Relaxed surfaces of W3Si4 (I4/mmm)

Miller indices refer to the conventional cell with roughly a = 3.2 Å, c = 19.2 Å. A slab's termination, or an adsorbate's site, needn't be the most stable one. Unless it was free, the lattice is the bulk crystal's, which may come from another functional.

A (001) slab with Si2W2 beyond the crystal's formula (6 Si and 5 W atoms), relaxed in r2SCAN:
11
Lattice="3.183 0 0 0 3.183 0 0 0 28.3942" pbc="T T F"
Si 0 0 7.494
W 1.591 1.591 8.59
W 0 0 10.284
Si 1.591 1.591 11.528
Si 0 0 12.894
W 1.591 1.591 14.197
Si 0 0 15.5
Si 1.591 1.591 16.866
W 0 0 18.11
W 1.591 1.591 19.805
Si 0 0 20.9

A (001) slab with Si2W2 beyond the crystal's formula (10 Si and 8 W atoms), relaxed in r2SCAN:
18
Lattice="4.5014 0 0 0 4.5014 0 0 0 26.8468" pbc="T T F"
Si 0 0 7.587
W 2.251 0 8.768
W 0 2.251 8.764
Si 2.251 2.251 9.91
Si 0 0 10.045
Si 2.251 0 11.324
Si 0 2.251 11.326
W 0 0 12.628
W 2.251 2.251 12.616
W 2.251 0 14.219
W 0 2.251 14.231
Si 0 0 15.523
Si 2.251 2.251 15.52
Si 2.251 0 16.802
Si 0 2.251 16.937
W 0 0 18.078
W 2.251 2.251 18.082
Si 2.251 0 19.26

A (001) slab with Si2W beyond the crystal's formula (6 Si and 4 W atoms), relaxed in r2SCAN:
10
Lattice="3.183 0 0 0 3.183 0 0 0 26.8468" pbc="T T F"
Si 0 0 7.466
W 1.591 1.591 8.72
Si 0 0 10.004
Si 1.591 1.591 11.326
W 0 0 12.577
W 1.591 1.591 14.27
Si 0 0 15.521
Si 1.591 1.591 16.843
W 0 0 18.127
Si 1.591 1.591 19.381

A (001) slab with Si2 beyond the crystal's formula (6 Si and 3 W atoms), relaxed in r2SCAN:
9
Lattice="3.183 0 0 0 3.183 0 0 0 25.9424" pbc="T T F"
Si 0 0 7.817
W 1.591 1.591 9.085
Si 0 0 10.356
Si 1.591 1.591 11.661
W 0 0 12.971
Si 1.591 1.591 14.281
Si 0 0 15.586
W 1.591 1.591 16.858
Si 0 0 18.125

A (001) slab with Si2W beyond the crystal's formula (14 Si and 10 W atoms), relaxed in r2SCAN:
24
Lattice="3.183 0 0 0 6.3659 0 0 0 31.1195" pbc="T T F"
Si 1.469 0 7.387
Si 1.458 1.766 8.807
Si 1.458 4.6 8.807
W 3.05 0 9.921
W 3.05 3.183 10.053
W 1.459 1.563 11.656
W 1.459 4.803 11.656
Si 3.051 0 12.899
Si 3.05 3.183 12.885
Si 1.459 1.591 14.255
Si 1.459 4.775 14.255
W 3.05 0 15.56
W 3.05 3.183 15.56
Si 1.459 1.591 16.865
Si 1.459 4.775 16.865
Si 3.05 0 18.221
Si 3.05 3.183 18.234
W 1.459 1.563 19.464
W 1.459 4.803 19.464
W 3.05 3.183 21.067
W 3.051 0 21.199
Si 1.46 1.766 22.312
Si 1.46 4.6 22.312
Si 1.449 0 23.732

A (001) slab with Si6W2 beyond the crystal's formula (14 Si and 8 W atoms), relaxed in r2SCAN:
22
Lattice="3.183 0 0 0 6.3659 0 0 0 29.5721" pbc="T T F"
Si 0 0.008 7.433
Si 1.591 1.537 8.734
Si 1.591 4.835 8.731
W 0 3.185 10.048
W 0 0 10.094
Si 1.591 1.61 11.349
Si 1.591 4.758 11.35
Si 0 0 12.714
Si 0 3.184 12.679
W 1.591 1.598 13.949
W 1.591 4.769 13.946
W 0 0.006 15.626
W 0 3.176 15.623
Si 1.591 1.59 16.893
Si 1.591 4.774 16.858
Si 0 0.016 18.222
Si 0 3.165 18.223
W 1.591 1.59 19.524
W 1.591 4.775 19.478
Si 0 3.238 20.838
Si 0 6.305 20.841
Si 1.591 4.766 22.139
